Relaxed surfaces of CaAuInTl (Pmma)

Miller indices refer to the conventional cell with roughly a = 7.7 Å, b = 4.7 Å, c = 11.1 Å. A slab's termination, or an adsorbate's site, needn't be the most stable one. Unless it was free, the lattice is the bulk crystal's, which may come from another functional.

A (001) slab (4 Au, 4 Ca, 4 In and 4 Tl atoms), relaxed in r2SCAN:
16
Lattice="4.6023 0 0 0 7.7627 0 0 0 24.4074" pbc="T T F"
Ca 0 1.941 7.91
Tl 2.301 4.263 8.058
Tl 2.301 7.381 8.058
Au 0 5.822 9.178
Au 2.301 1.941 10.11
In 0 0.385 10.764
In 0 3.496 10.764
Ca 2.301 5.822 11.336
Ca 2.301 1.941 13.071
In 0 4.267 13.643
In 0 7.377 13.643
Au 2.301 5.822 14.298
Au 0 1.941 15.229
Tl 2.301 0.382 16.35
Tl 2.301 3.5 16.35
Ca 0 5.822 16.498

A (001) slab with H added as an adsorbate (8 Au, 8 Ca, 1 H, 8 In and 8 Tl atoms), relaxed in r2SCAN with the first 18 atoms held:
33
Lattice="4.6023 7.7627 0 -4.6023 7.7627 0 0 0 24.4074" pbc="T T F"
Ca 0 1.941 6.66
Ca 0 9.703 6.66
Tl -2.301 4.263 6.808
Tl 2.301 4.263 6.808
Tl -2.301 7.381 6.808
Tl 2.301 7.381 6.808
Au 0 5.822 7.928
Au 0 13.585 7.928
Au -2.301 9.703 8.86
Au 2.301 9.703 8.86
In 0 0.385 9.514
In 0 3.496 9.514
In 0 8.148 9.514
In 0 11.259 9.514
Ca -2.301 5.822 10.086
Ca 2.301 5.822 10.086
Ca -2.301 9.703 11.821
Ca 2.301 9.703 11.821
In 0 11.979 12.339
In 0 4.283 12.388
In 0 7.412 12.409
In 0 15.058 12.37
Au -2.308 5.759 13.073
Au 2.308 5.759 13.073
Au 0 1.886 13.873
Au 0 9.678 14.089
Tl -2.449 8.063 15.03
Tl 2.449 8.063 15.03
Tl -2.55 11.219 15.184
Tl 2.55 11.219 15.184
Ca 0 13.222 15.232
Ca 0 5.977 15.252
H 0 10.724 15.466

A (001) slab with H added as an adsorbate (8 Au, 8 Ca, 1 H, 8 In and 8 Tl atoms), relaxed in r2SCAN with the first 18 atoms held:
33
Lattice="4.6023 7.7627 0 -4.6023 7.7627 0 0 0 24.4074" pbc="T T F"
Ca 0 1.941 6.66
Ca 0 9.703 6.66
Tl -2.301 4.263 6.808
Tl 2.301 4.263 6.808
Tl -2.301 7.381 6.808
Tl 2.301 7.381 6.808
Au 0 5.822 7.928
Au 0 13.585 7.928
Au -2.301 9.703 8.86
Au 2.301 9.703 8.86
In 0 0.385 9.514
In 0 3.496 9.514
In 0 8.148 9.514
In 0 11.259 9.514
Ca -2.301 5.822 10.086
Ca 2.301 5.822 10.086
Ca -2.301 9.703 11.821
Ca 2.301 9.703 11.821
In 0.008 4.301 12.411
In 0.008 7.343 12.411
In -0.008 12.064 12.411
In -0.008 15.105 12.411
Au -2.301 5.822 13.045
Au 2.301 5.822 13.06
Au 0 1.941 13.931
Au 0 9.703 13.931
Tl -2.301 8.264 14.951
Tl 2.301 11.143 14.951
Tl 2.301 8.004 15.068
Tl -2.301 11.403 15.068
Ca -0.38 5.822 15.52
Ca 0.38 13.585 15.52
H -2.301 5.822 16.701

A (001) slab (8 Au, 8 Ca, 8 In and 8 Tl atoms), relaxed in r2SCAN with the first 18 atoms held:
32
Lattice="4.6023 7.7627 0 -4.6023 7.7627 0 0 0 24.4074" pbc="T T F"
Ca 0 1.941 6.66
Ca 0 9.703 6.66
Tl -2.301 4.263 6.808
Tl 2.301 4.263 6.808
Tl -2.301 7.381 6.808
Tl 2.301 7.381 6.808
Au 0 5.822 7.928
Au 0 13.585 7.928
Au -2.301 9.703 8.86
Au 2.301 9.703 8.86
In 0 0.385 9.514
In 0 3.496 9.514
In 0 8.148 9.514
In 0 11.259 9.514
Ca -2.301 5.822 10.086
Ca 2.301 5.822 10.086
Ca -2.301 9.703 11.821
Ca 2.301 9.703 11.821
In -0.001 4.275 12.38
In -0.001 7.37 12.38
In 0 12.039 12.379
In 0 15.132 12.379
Au -2.302 5.821 13.049
Au 2.301 5.822 13.047
Au 0 1.938 13.964
Au 0.001 9.705 13.963
Tl -2.299 8.147 15.053
Tl 2.301 8.144 15.05
Tl -2.301 11.256 15.05
Tl 2.301 11.253 15.055
Ca -0.001 5.816 15.23
Ca 0.001 13.58 15.23

A (001) slab with CO added as an adsorbate (8 Au, 1 C, 8 Ca, 8 In, 1 O and 8 Tl atoms), relaxed in r2SCAN with the first 18 atoms held:
34
Lattice="4.6023 7.7627 0 -4.6023 7.7627 0 0 0 24.4074" pbc="T T F"
Ca 0 1.941 6.66
Ca 0 9.703 6.66
Tl -2.301 4.263 6.808
Tl 2.301 4.263 6.808
Tl -2.301 7.381 6.808
Tl 2.301 7.381 6.808
Au 0 5.822 7.928
Au 0 13.585 7.928
Au -2.301 9.703 8.86
Au 2.301 9.703 8.86
In 0 0.385 9.514
In 0 3.496 9.514
In 0 8.148 9.514
In 0 11.259 9.514
Ca -2.301 5.822 10.086
Ca 2.301 5.822 10.086
Ca -2.301 9.703 11.821
Ca 2.301 9.703 11.821
In 0.014 4.287 12.389
In 0.014 7.357 12.389
In -0.001 12.045 12.403
In -0.001 15.124 12.403
Au 2.311 5.822 13.047
Au -2.286 5.822 13.06
Au -0.026 1.963 13.954
Au -0.026 9.681 13.954
Tl -2.349 8.169 14.948
Tl 2.254 11.238 14.948
Tl 2.319 8.102 15.061
Tl -2.283 11.304 15.061
Ca -0.02 5.822 15.345
Ca 0.126 13.585 15.396
C -2.428 5.822 16.83
O -1.382 5.822 17.384

A (001) slab with CO added as an adsorbate (8 Au, 1 C, 8 Ca, 8 In, 1 O and 8 Tl atoms), relaxed in r2SCAN with the first 18 atoms held:
34
Lattice="4.6023 7.7627 0 -4.6023 7.7627 0 0 0 24.4074" pbc="T T F"
Ca 0 1.941 6.66
Ca 0 9.703 6.66
Tl -2.301 4.263 6.808
Tl 2.301 4.263 6.808
Tl -2.301 7.381 6.808
Tl 2.301 7.381 6.808
Au 0 5.822 7.928
Au 0 13.585 7.928
Au -2.301 9.703 8.86
Au 2.301 9.703 8.86
In 0 0.385 9.514
In 0 3.496 9.514
In 0 8.148 9.514
In 0 11.259 9.514
Ca -2.301 5.822 10.086
Ca 2.301 5.822 10.086
Ca -2.301 9.703 11.821
Ca 2.301 9.703 11.821
In 0 4.277 12.384
In 0 7.369 12.381
In 0 12.049 12.381
In 0 15.123 12.381
Au -2.299 5.825 13.061
Au 2.299 5.825 13.061
Au 0 1.931 13.953
Au 0 9.714 13.957
Tl -2.307 11.271 15.049
Tl 2.307 11.271 15.049
Tl -2.301 8.158 15.062
Tl 2.301 8.158 15.062
Ca 0 5.837 15.242
Ca 0 13.611 15.288
C 0.002 15.014 17.425
O 0.002 0.141 18.357
